Relaxed structures from a DFT study of the reaction N-Si(SiCl3)Cl2* + NH3 → N-Si(SiCl3)Cl(NH2)* + HCl (co-reactant's ligand exchange; following N-H* + Si2Cl6 → N-Si(SiCl3)Cl2* + HCl; the grafted Si is bonded to one NH of the surface; SiCl3 = trichlorosilyl) on β-Si3N4(0001) with 6.0 NH2 and 6.0 NH per nm²

They can include metastable forms and reference structures, such as a clean host or a free molecule. Learned potentials proposed many of the starting structures, and made any amorphous part.

A slab (Cl5H47N70Si47), relaxed in r2SCAN+rVV10 with the first 60 atoms held:
169
Lattice="13.1581 0 0 -6.5791 11.3953 0 0 0 25" pbc="T T F"
H 10.907 0.976 6
H 6.859 1.361 6
H 1.971 1.461 6
H 4.328 4.775 6
H 0.28 5.159 6
H 8.55 5.26 6
H -2.251 8.573 6
H 6.859 8.958 6
H 1.971 9.058 6
H 4.546 1.866 6.36
H -0.657 2.727 6.36
H 9.269 3.005 6.359
H -2.033 5.664 6.36
H 5.922 6.525 6.36
H 2.689 6.803 6.359
H 4.546 9.463 6.36
H -0.657 10.323 6.36
H -3.89 10.602 6.359
N 8.772 0 7.197
Si 10.487 0.212 7.197
Si 7.731 1.379 7.197
Si 1.52 2.207 7.197
N -0.203 2.392 7.197
N 4.609 2.426 7.197
N 8.752 2.779 7.197
N 2.193 3.798 7.197
Si 3.908 4.011 7.197
Si 1.152 5.177 7.197
Si 8.099 6.006 7.197
N -1.97 6.225 7.197
N 6.376 6.191 7.197
N 2.173 6.577 7.197
N -4.386 7.597 7.197
Si -2.672 7.809 7.197
Si 7.731 8.975 7.197
Si 1.52 9.804 7.197
N -0.203 9.989 7.197
N 4.609 10.023 7.197
N -4.406 10.375 7.197
N 4.386 0 8.649
N 10.985 1.02 8.649
N 1.97 1.372 8.649
N 6.783 1.406 8.649
Si 5.059 1.591 8.649
Si -1.152 2.42 8.649
Si 9.251 3.586 8.649
N -2.193 3.799 8.649
N 4.406 4.818 8.649
N 0.203 5.205 8.649
N 8.549 5.171 8.649
Si -1.52 5.389 8.649
Si 5.427 6.218 8.649
Si 2.672 7.384 8.649
N 4.386 7.597 8.649
N -2.173 8.617 8.649
N 1.97 8.969 8.649
N 6.782 9.003 8.649
Si 5.059 9.188 8.649
Si -1.152 10.017 8.649
Si -3.908 11.183 8.649
Si 10.49 0.2 10.096
Si 7.736 1.384 10.102
Si 1.506 2.209 10.102
N -0.22 2.392 10.095
N 4.619 2.412 10.095
N 8.762 2.788 10.098
N 2.193 3.799 10.126
Si 3.914 3.997 10.101
Si 1.161 5.19 10.102
Si 8.086 6.011 10.099
N -1.961 6.214 10.094
N 6.36 6.189 10.094
N 2.182 6.594 10.097
N -4.388 7.599 10.122
Si -2.669 7.799 10.101
Si 7.737 8.989 10.102
Si 1.506 9.802 10.103
N -0.219 9.988 10.099
N 4.617 10.009 10.098
N -4.402 10.391 10.094
N 2.193 11.391 10.123
N 10.978 1.009 11.547
Si 9.252 3.611 11.547
N 4.376 0.003 11.646
N 1.95 1.381 11.555
N 6.796 1.4 11.553
Si 5.078 1.585 11.557
Si -1.162 2.41 11.557
N -2.188 3.804 11.648
N 4.408 4.8 11.554
N 0.222 5.224 11.557
N 8.545 5.187 11.553
Si -1.497 5.39 11.554
Si 5.416 6.202 11.555
Si 2.67 7.401 11.559
N -2.182 8.603 11.553
N 1.955 8.977 11.564
N 6.795 9.015 11.557
Si 5.079 9.183 11.559
Si -1.178 10.008 11.551
Si -3.921 11.203 11.556
N 4.389 7.597 11.655
N -0.157 2.418 12.938
N 4.577 2.455 12.94
N 8.728 2.745 12.921
N 6.422 6.202 12.937
N -2.003 6.262 12.934
N -0.17 10.006 12.926
N 4.57 10.059 12.942
N -4.42 10.33 12.938
Si 10.463 0.223 13
Si 7.718 1.378 13.029
Si 1.54 2.211 13.022
Si 3.903 4.022 13.022
Si 1.146 5.16 13.024
Si 8.116 6.014 13.014
N 2.188 6.527 12.955
Si -2.682 7.826 13.022
Si 7.72 8.961 13.025
Si 1.517 9.819 13.018
N 8.758 0.006 13.155
N 2.197 3.8 13.172
N -4.386 7.598 13.163
H 4.18 1.83 13.641
H -0.49 3.089 13.63
H 2.988 6.398 13.582
H 6.085 6.884 13.617
H -3.677 10.319 13.635
H -2.319 5.627 13.661
H 4.241 9.433 13.672
H 9.105 3.137 13.772
H -0.656 10.296 13.764
H 1.911 7.955 14.278
N 2.102 1.388 14.431
N 4.322 4.939 14.413
N 0.148 5.084 14.43
N -2.268 8.7 14.446
N 6.741 8.857 14.432
N 1.972 8.964 14.448
N 10.991 0.931 14.507
N 6.909 1.513 14.547
N 8.627 5.18 14.457
H 1.782 0.446 14.6
H 12.004 0.965 14.564
H 6.247 2.28 14.585
H 5.277 5.206 14.589
H -0.461 5.87 14.609
H 10.672 1.882 14.66
H 6.054 9.554 14.67
H 8.015 4.45 14.798
H -1.317 8.735 14.783
H 6.443 0.696 14.928
H 8.836 5.81 15.22
H -2.884 8.55 15.232
H 2.095 1.939 15.279
H 3.803 4.776 15.262
H 0.659 4.859 15.275
H 7.165 8.467 15.261
H 9.927 0.059 15.685
H 8.31 0.429 15.885
Si 2.01 9.384 16.091
N 2.474 11.198 16.222
Cl -0.117 10.197 16.528
Cl 4.113 8.99 16.703
H 9.222 0.022 17.202
Cl -0.561 6.918 17.297
Cl 2.523 5.924 17.358
Si 1.363 7.632 17.531
Cl 1.537 8.294 19.462

A slab (Cl5H47N70Si47), relaxed in r2SCAN+rVV10 with the first 60 atoms held:
169
Lattice="13.1581 0 0 -6.5791 11.3953 0 0 0 25" pbc="T T F"
H 10.907 0.976 6
H 6.859 1.361 6
H 1.971 1.461 6
H 4.328 4.775 6
H 0.28 5.159 6
H 8.55 5.26 6
H -2.251 8.573 6
H 6.859 8.958 6
H 1.971 9.058 6
H 4.546 1.866 6.36
H -0.657 2.727 6.36
H 9.269 3.005 6.359
H -2.033 5.664 6.36
H 5.922 6.525 6.36
H 2.689 6.803 6.359
H 4.546 9.463 6.36
H -0.657 10.323 6.36
H -3.89 10.602 6.359
N 8.772 0 7.197
Si 10.487 0.212 7.197
Si 7.731 1.379 7.197
Si 1.52 2.207 7.197
N -0.203 2.392 7.197
N 4.609 2.426 7.197
N 8.752 2.779 7.197
N 2.193 3.798 7.197
Si 3.908 4.011 7.197
Si 1.152 5.177 7.197
Si 8.099 6.006 7.197
N -1.97 6.225 7.197
N 6.376 6.191 7.197
N 2.173 6.577 7.197
N -4.386 7.597 7.197
Si -2.672 7.809 7.197
Si 7.731 8.975 7.197
Si 1.52 9.804 7.197
N -0.203 9.989 7.197
N 4.609 10.023 7.197
N -4.406 10.375 7.197
N 4.386 0 8.649
N 10.985 1.02 8.649
N 1.97 1.372 8.649
N 6.783 1.406 8.649
Si 5.059 1.591 8.649
Si -1.152 2.42 8.649
Si 9.251 3.586 8.649
N -2.193 3.799 8.649
N 4.406 4.818 8.649
N 0.203 5.205 8.649
N 8.549 5.171 8.649
Si -1.52 5.389 8.649
Si 5.427 6.218 8.649
Si 2.672 7.384 8.649
N 4.386 7.597 8.649
N -2.173 8.617 8.649
N 1.97 8.969 8.649
N 6.782 9.003 8.649
Si 5.059 9.188 8.649
Si -1.152 10.017 8.649
Si -3.908 11.183 8.649
Si 10.49 0.202 10.101
Si 7.738 1.389 10.104
Si 1.505 2.205 10.104
N -0.219 2.394 10.094
N 4.617 2.411 10.095
N 8.76 2.791 10.093
N 2.193 3.798 10.133
Si 3.914 3.996 10.098
Si 1.157 5.186 10.101
Si 8.088 6.006 10.103
N -1.963 6.213 10.094
N 6.361 6.192 10.094
N 2.185 6.587 10.089
N -4.387 7.598 10.132
Si -2.665 7.799 10.105
Si 7.739 8.987 10.101
Si 1.502 9.801 10.107
N -0.221 9.984 10.099
N 4.615 10.01 10.093
N -4.4 10.389 10.095
N 2.192 11.39 10.132
Si 2.674 7.4 11.538
N 10.984 1.008 11.55
N 1.951 1.373 11.557
N 6.797 1.417 11.554
Si 5.081 1.578 11.554
Si -1.166 2.411 11.555
Si 9.245 3.599 11.557
N -2.194 3.802 11.646
N 4.412 4.803 11.554
N 0.214 5.228 11.554
N 8.529 5.175 11.557
Si -1.509 5.389 11.558
Si 5.422 6.207 11.553
N -2.174 8.599 11.562
N 1.941 8.963 11.568
N 6.792 9.015 11.556
Si 5.075 9.194 11.554
Si -1.163 10 11.566
Si -3.912 11.196 11.559
N -2.194 11.39 11.649
N 4.39 7.6 11.659
N -0.155 2.424 12.931
N 4.562 2.444 12.932
N 8.748 2.724 12.932
N 6.422 6.214 12.941
N -2.022 6.256 12.937
N 2.221 6.483 12.922
N 4.563 10.07 12.931
N -4.411 10.322 12.944
Si 10.466 0.25 13.023
Si 7.713 1.367 13.034
Si 1.535 2.2 13.023
Si 3.894 4.003 12.999
Si 1.136 5.144 13.016
Si 8.122 6.002 13.026
Si -2.683 7.829 13.033
Si 7.721 8.959 13.016
Si 1.528 9.812 13.039
N -0.162 10.012 12.952
N 2.194 3.792 13.176
N 8.764 7.598 13.19
N 2.185 11.393 13.19
H 3.047 6.295 13.488
H 4.169 1.811 13.626
H 9.495 2.686 13.625
H -0.505 3.083 13.626
H -2.412 5.621 13.633
H 6.089 6.893 13.621
H 4.14 9.443 13.609
H -3.648 10.267 13.621
H -0.518 10.664 13.65
H 2.086 7.864 14.026
N 10.899 1.169 14.41
N 6.721 1.32 14.423
N 2.099 1.384 14.434
N 4.354 4.897 14.433
N 0.148 5.099 14.418
N 8.674 5.174 14.431
N -2.263 8.734 14.437
N 2.084 8.843 14.363
N 6.699 8.93 14.44
H 5.357 5.027 14.519
H 6.141 9.771 14.545
H 1.805 0.43 14.579
H 11.877 1.366 14.563
H 6.065 2.058 14.615
H 8.387 4.22 14.588
H -0.511 5.849 14.568
H -1.292 8.937 14.63
H 7.084 0.876 15.254
H 10.45 0.863 15.263
H 2.038 1.922 15.287
H 3.989 4.445 15.265
H 0.627 4.864 15.277
H 8.695 5.711 15.286
H 3.843 6.736 15.348
H 4.734 8.116 15.313
H -2.731 8.441 15.284
H 7.258 8.793 15.276
N 3.983 7.637 15.825
Si 2.329 8.91 16.037
Cl 0.633 10.224 16.582
H 4.371 7.415 16.739
Cl 3.742 10.215 16.895
Cl -0.622 6.995 17.243
Cl 2.266 5.47 17.458
Si 1.373 7.361 17.536
Cl 1.637 8.005 19.457

A slab (Cl5H47N70Si47), relaxed in r2SCAN+rVV10 with the first 60 atoms held:
169
Lattice="13.1581 0 0 -6.5791 11.3953 0 0 0 25" pbc="T T F"
H 10.907 0.976 6
H 6.859 1.361 6
H 1.971 1.461 6
H 4.328 4.775 6
H 0.28 5.159 6
H 8.55 5.26 6
H -2.251 8.573 6
H 6.859 8.958 6
H 1.971 9.058 6
H 4.546 1.866 6.36
H -0.657 2.727 6.36
H 9.269 3.005 6.359
H -2.033 5.664 6.36
H 5.922 6.525 6.36
H 2.689 6.803 6.359
H 4.546 9.463 6.36
H -0.657 10.323 6.36
H -3.89 10.602 6.359
N 8.772 0 7.197
Si 10.487 0.212 7.197
Si 7.731 1.379 7.197
Si 1.52 2.207 7.197
N -0.203 2.392 7.197
N 4.609 2.426 7.197
N 8.752 2.779 7.197
N 2.193 3.798 7.197
Si 3.908 4.011 7.197
Si 1.152 5.177 7.197
Si 8.099 6.006 7.197
N -1.97 6.225 7.197
N 6.376 6.191 7.197
N 2.173 6.577 7.197
N -4.386 7.597 7.197
Si -2.672 7.809 7.197
Si 7.731 8.975 7.197
Si 1.52 9.804 7.197
N -0.203 9.989 7.197
N 4.609 10.023 7.197
N -4.406 10.375 7.197
N 4.386 0 8.649
N 10.985 1.02 8.649
N 1.97 1.372 8.649
N 6.783 1.406 8.649
Si 5.059 1.591 8.649
Si -1.152 2.42 8.649
Si 9.251 3.586 8.649
N -2.193 3.799 8.649
N 4.406 4.818 8.649
N 0.203 5.205 8.649
N 8.549 5.171 8.649
Si -1.52 5.389 8.649
Si 5.427 6.218 8.649
Si 2.672 7.384 8.649
N 4.386 7.597 8.649
N -2.173 8.617 8.649
N 1.97 8.969 8.649
N 6.782 9.003 8.649
Si 5.059 9.188 8.649
Si -1.152 10.017 8.649
Si -3.908 11.183 8.649
Si 10.492 0.201 10.103
Si 7.738 1.39 10.104
Si 1.505 2.206 10.103
N -0.22 2.391 10.094
N 4.619 2.414 10.094
N 8.76 2.791 10.093
N 2.193 3.798 10.131
Si 3.913 3.998 10.098
Si 1.158 5.188 10.101
Si 8.088 6.006 10.103
N -1.962 6.213 10.092
N 6.362 6.192 10.093
N 2.185 6.589 10.093
N -4.386 7.598 10.131
Si -2.665 7.798 10.104
Si 7.738 8.987 10.103
Si 1.503 9.802 10.104
N -0.22 9.987 10.095
N 4.615 10.008 10.097
N -4.401 10.39 10.095
N 2.192 11.392 10.137
Si 2.675 7.398 11.547
N 4.382 0 11.644
N 10.987 1.002 11.555
N 1.951 1.377 11.558
N 6.797 1.418 11.556
Si 5.078 1.583 11.554
Si -1.165 2.408 11.556
Si 9.246 3.6 11.556
N -2.193 3.799 11.645
N 4.41 4.807 11.551
N 0.216 5.229 11.553
N 8.53 5.174 11.555
Si -1.507 5.387 11.555
Si 5.423 6.209 11.553
N -2.171 8.601 11.558
N 1.944 8.965 11.565
N 6.794 9.016 11.559
Si 5.076 9.19 11.56
Si -1.169 10.007 11.556
Si -3.916 11.199 11.559
N 4.39 7.599 11.656
N -0.152 2.431 12.931
N 4.559 2.449 12.931
N 8.752 2.721 12.932
N 6.427 6.216 12.935
N -2.025 6.255 12.929
N 2.205 6.498 12.938
N -0.164 10.033 12.936
N 4.561 10.062 12.94
N -4.41 10.325 12.943
Si 10.474 0.243 13.03
Si 7.716 1.367 13.031
Si 1.538 2.208 13.024
Si 3.896 4.015 13
Si 1.132 5.149 13.022
Si 8.125 6.006 13.023
Si -2.68 7.829 13.027
Si 7.723 8.96 13.023
Si 1.522 9.819 13.019
N 2.197 3.8 13.179
N -4.388 7.599 13.185
N 2.189 11.391 13.207
H 4.148 1.817 13.618
H 9.507 2.677 13.618
H -0.496 3.104 13.616
H -2.413 5.621 13.625
H 3.01 6.363 13.551
H 6.09 6.89 13.621
H -3.653 10.28 13.626
H -0.515 10.696 13.627
H 4.237 9.434 13.669
H 1.846 7.845 14.091
N 10.909 1.183 14.403
N 6.715 1.312 14.422
N 2.103 1.392 14.435
N 4.396 4.894 14.429
N 0.125 5.099 14.408
N 8.675 5.176 14.427
N -2.243 8.727 14.433
N 1.952 8.831 14.391
N 6.722 8.894 14.443
H 11.885 1.398 14.537
H 5.407 4.979 14.481
H 1.798 0.442 14.588
H 6.047 2.047 14.585
H 8.398 4.22 14.585
H -0.538 5.846 14.552
H -1.265 8.928 14.588
H 6.114 9.687 14.602
H 10.477 0.886 15.266
H 7.128 0.961 15.273
H 2.046 1.939 15.284
H 4.038 4.418 15.252
H 0.584 4.857 15.275
H 8.725 5.71 15.282
H -2.671 8.406 15.29
H 7.266 8.704 15.276
H 4.229 6.474 15.833
Si 2.011 9.021 16.057
Cl 3.747 10.08 16.613
N 4.138 6.906 16.763
H 4.587 7.82 16.754
Cl 0.511 10.231 16.789
Cl 2.263 4.898 17.097
Si 2.139 7.016 17.334
H 4.628 6.311 17.425
Cl -0.003 6.911 17.574
Cl 2.712 7.521 19.253

A slab (Cl5H47N70Si47), relaxed in r2SCAN+rVV10 with the first 60 atoms held:
169
Lattice="13.1581 0 0 -6.5791 11.3953 0 0 0 25" pbc="T T F"
H 10.907 0.976 6
H 6.859 1.361 6
H 1.971 1.461 6
H 4.328 4.775 6
H 0.28 5.159 6
H 8.55 5.26 6
H -2.251 8.573 6
H 6.859 8.958 6
H 1.971 9.058 6
H 4.546 1.866 6.36
H -0.657 2.727 6.36
H 9.268 3.005 6.359
H -2.033 5.664 6.36
H 5.922 6.525 6.36
H 2.69 6.803 6.359
H 4.546 9.463 6.36
H -0.657 10.323 6.36
H -3.89 10.602 6.359
N 8.772 0 7.197
Si 10.487 0.212 7.197
Si 7.731 1.378 7.197
Si 1.52 2.207 7.197
N -0.203 2.392 7.197
N 4.609 2.426 7.197
N 8.752 2.779 7.197
N 2.193 3.798 7.197
Si 3.908 4.011 7.197
Si 1.152 5.177 7.197
Si 8.099 6.006 7.197
N -1.97 6.225 7.197
N 6.376 6.19 7.197
N 2.173 6.577 7.197
N -4.386 7.597 7.197
Si -2.672 7.809 7.197
Si 7.731 8.975 7.197
Si 1.52 9.804 7.197
N -0.203 9.989 7.197
N 4.609 10.023 7.197
N -4.406 10.375 7.197
N 4.386 0 8.649
N 10.985 1.02 8.649
N 1.97 1.372 8.649
N 6.782 1.406 8.649
Si 5.059 1.591 8.649
Si -1.152 2.42 8.649
Si 9.251 3.586 8.649
N -2.193 3.798 8.649
N 4.406 4.818 8.649
N 0.203 5.205 8.649
N 8.549 5.171 8.649
Si -1.52 5.39 8.649
Si 5.427 6.218 8.649
Si 2.672 7.384 8.649
N 4.386 7.597 8.649
N -2.173 8.617 8.649
N 1.97 8.969 8.649
N 6.782 9.003 8.649
Si 5.059 9.188 8.649
Si -1.152 10.017 8.649
Si -3.908 11.183 8.649
Si 10.489 0.203 10.102
Si 7.738 1.389 10.104
Si 1.505 2.205 10.104
N -0.219 2.394 10.094
N 4.617 2.411 10.096
N 8.76 2.791 10.093
N 2.193 3.798 10.133
Si 3.914 3.995 10.099
Si 1.157 5.186 10.101
Si 8.088 6.006 10.103
N -1.963 6.213 10.094
N 6.361 6.192 10.094
N 2.185 6.586 10.089
N -4.387 7.598 10.132
Si -2.665 7.8 10.105
Si 7.739 8.987 10.101
Si 1.502 9.801 10.108
N -0.221 9.984 10.099
N 4.615 10.01 10.093
N -4.4 10.389 10.096
N 2.192 11.39 10.132
Si 2.674 7.4 11.539
N 10.984 1.008 11.551
N 1.951 1.372 11.557
N 6.797 1.417 11.554
Si 5.081 1.578 11.555
Si -1.167 2.411 11.555
Si 9.245 3.6 11.557
N -2.194 3.802 11.647
N 4.412 4.803 11.555
N 0.214 5.228 11.554
N 8.529 5.175 11.557
Si -1.51 5.39 11.558
Si 5.422 6.207 11.553
N -2.174 8.599 11.562
N 1.941 8.963 11.569
N 6.792 9.015 11.557
Si 5.075 9.194 11.555
Si -1.163 10.001 11.566
Si -3.912 11.196 11.559
N -2.194 11.39 11.65
N 4.39 7.6 11.659
N -0.156 2.424 12.931
N 4.562 2.444 12.932
N 8.748 2.724 12.931
N 6.422 6.214 12.941
N -2.021 6.256 12.938
N 2.221 6.483 12.922
N 4.563 10.07 12.931
N -4.411 10.322 12.944
Si 10.466 0.25 13.023
Si 7.713 1.367 13.034
Si 1.535 2.2 13.023
Si 3.894 4.003 13
Si 1.136 5.144 13.016
Si 8.122 6.002 13.027
Si -2.683 7.829 13.033
Si 7.72 8.959 13.017
Si 1.527 9.812 13.04
N -0.163 10.012 12.952
N 2.194 3.792 13.176
N 8.763 7.598 13.19
N 2.185 11.393 13.191
H 3.047 6.295 13.489
H 4.168 1.811 13.627
H 9.495 2.688 13.626
H -0.505 3.083 13.626
H -2.41 5.621 13.634
H 6.089 6.892 13.622
H 4.142 9.443 13.61
H -3.648 10.266 13.62
H -0.519 10.663 13.651
H 2.087 7.865 14.029
N 10.899 1.168 14.411
N 6.721 1.322 14.423
N 2.098 1.384 14.433
N 4.353 4.897 14.433
N 0.148 5.099 14.419
N 8.673 5.174 14.432
N -2.264 8.735 14.438
N 2.083 8.844 14.365
N 6.699 8.93 14.44
H 5.356 5.028 14.52
H 6.142 9.772 14.546
H 1.807 0.428 14.575
H 11.877 1.364 14.564
H 6.063 2.059 14.613
H 8.385 4.22 14.59
H -0.51 5.849 14.57
H -1.293 8.936 14.632
H 7.084 0.881 15.256
H 10.449 0.861 15.263
H 2.034 1.919 15.288
H 3.989 4.444 15.266
H 0.627 4.861 15.277
H 8.695 5.711 15.286
H 4.729 8.116 15.317
H -2.734 8.443 15.283
H 7.257 8.792 15.277
H 3.838 6.737 15.353
N 3.979 7.638 15.829
Si 2.324 8.913 16.04
Cl 0.627 10.226 16.579
H 4.367 7.416 16.744
Cl 3.736 10.216 16.899
Cl -0.628 6.995 17.235
Cl 2.261 5.472 17.465
Si 1.366 7.362 17.538
Cl 1.619 8.009 19.459

A slab (Cl4H46N70Si47), relaxed in r2SCAN+rVV10 with the first 60 atoms held:
167
Lattice="13.1581 0 0 -6.5791 11.3953 0 0 0 25" pbc="T T F"
H 10.907 0.976 6
H 6.859 1.361 6
H 1.971 1.461 6
H 4.328 4.775 6
H 0.28 5.159 6
H 8.55 5.26 6
H -2.251 8.573 6
H 6.859 8.958 6
H 1.971 9.058 6
H 4.546 1.866 6.36
H -0.657 2.727 6.36
H 9.269 3.005 6.359
H -2.033 5.664 6.36
H 5.922 6.525 6.36
H 2.689 6.803 6.359
H 4.546 9.463 6.36
H -0.657 10.323 6.36
H -3.89 10.602 6.359
N 8.772 0 7.197
Si 10.487 0.212 7.197
Si 7.731 1.379 7.197
Si 1.52 2.207 7.197
N -0.203 2.392 7.197
N 4.609 2.426 7.197
N 8.752 2.779 7.197
N 2.193 3.798 7.197
Si 3.908 4.011 7.197
Si 1.152 5.177 7.197
Si 8.099 6.006 7.197
N -1.97 6.225 7.197
N 6.376 6.191 7.197
N 2.173 6.577 7.197
N -4.386 7.597 7.197
Si -2.672 7.809 7.197
Si 7.731 8.975 7.197
Si 1.52 9.804 7.197
N -0.203 9.989 7.197
N 4.609 10.023 7.197
N -4.406 10.375 7.197
N 4.386 0 8.649
N 10.985 1.02 8.649
N 1.97 1.372 8.649
N 6.783 1.406 8.649
Si 5.059 1.591 8.649
Si -1.152 2.42 8.649
Si 9.251 3.586 8.649
N -2.193 3.799 8.649
N 4.406 4.818 8.649
N 0.203 5.205 8.649
N 8.549 5.171 8.649
Si -1.52 5.389 8.649
Si 5.427 6.218 8.649
Si 2.672 7.384 8.649
N 4.386 7.597 8.649
N -2.173 8.617 8.649
N 1.97 8.969 8.649
N 6.782 9.003 8.649
Si 5.059 9.188 8.649
Si -1.152 10.017 8.649
Si -3.908 11.183 8.649
Si 10.492 0.201 10.104
Si 7.739 1.39 10.102
Si 1.505 2.208 10.102
N -0.22 2.391 10.095
N 4.617 2.414 10.093
N 8.762 2.79 10.094
N 2.192 3.8 10.129
Si 3.913 3.999 10.1
Si 1.159 5.189 10.102
Si 8.086 6.007 10.102
N -1.961 6.212 10.094
N 6.361 6.191 10.093
N 2.182 6.592 10.096
N -4.386 7.597 10.13
Si -2.665 7.797 10.101
Si 7.739 8.987 10.102
Si 1.504 9.802 10.105
N -0.219 9.988 10.094
N 4.614 10.008 10.097
N -4.4 10.39 10.094
N 2.192 11.392 10.135
Si -1.172 10.011 11.55
N 4.38 0.004 11.641
N 10.987 1.001 11.559
N 1.951 1.379 11.556
N 6.794 1.421 11.554
Si 5.075 1.588 11.553
Si -1.163 2.406 11.559
Si 9.251 3.602 11.554
N -2.189 3.799 11.647
N 4.411 4.801 11.553
N 0.219 5.227 11.557
N 8.534 5.174 11.554
Si -1.503 5.387 11.557
Si 5.42 6.204 11.555
Si 2.672 7.397 11.556
N -2.168 8.601 11.554
N 1.94 8.966 11.571
N 6.796 9.016 11.556
Si 5.078 9.184 11.557
Si -3.917 11.202 11.555
N 4.389 7.596 11.651
N -0.156 2.419 12.938
N 4.566 2.449 12.937
N 8.761 2.724 12.933
N 6.427 6.219 12.934
N -2.017 6.255 12.936
N -0.169 10.046 12.931
N 4.56 10.053 12.935
N -4.407 10.326 12.937
Si 10.475 0.232 13.028
Si 7.721 1.372 13.019
Si 1.538 2.209 13.022
Si 3.903 4.019 13.016
Si 1.143 5.154 13.022
Si 8.122 6.007 13.019
N 2.197 6.516 12.953
Si -2.682 7.828 13.019
Si 7.725 8.962 13.021
Si 1.517 9.827 13.017
N 8.768 0.001 13.188
N 2.198 3.799 13.177
N -4.385 7.599 13.18
H 4.157 1.819 13.625
H 9.515 2.677 13.619
H -0.5 3.088 13.626
H -2.428 5.623 13.623
H 3.005 6.371 13.566
H 6.085 6.893 13.617
H -3.656 10.29 13.626
H -0.52 10.719 13.611
H 4.278 9.425 13.679
H 1.861 7.89 14.189
N 10.903 1.133 14.434
N 6.731 1.326 14.435
N 2.103 1.383 14.43
N 4.341 4.941 14.405
N 0.14 5.087 14.42
N 8.684 5.177 14.424
N -2.235 8.733 14.422
N 1.911 8.889 14.437
N 6.729 8.888 14.429
H 1.783 0.437 14.578
H 11.881 1.333 14.583
H 6.087 2.095 14.554
H 8.381 4.225 14.565
H 5.317 5.152 14.554
H -0.533 5.826 14.559
H -1.244 8.887 14.553
H 6.105 9.655 14.627
H 10.462 0.803 15.283
H 7.288 1.173 15.268
H 2.052 1.926 15.281
H 3.87 4.699 15.264
H 0.623 4.869 15.28
H 8.647 5.711 15.281
H -2.653 8.39 15.277
H 7.202 8.586 15.269
Si 2.107 9.244 16.062
H 0.304 10.754 16.245
N 1.263 10.647 16.549
Cl 4.066 9.573 16.683
Cl -0.578 7.122 17.237
Cl 2.398 5.677 17.318
Si 1.435 7.492 17.469
H 1.384 10.979 17.494
Cl 1.699 8.135 19.401
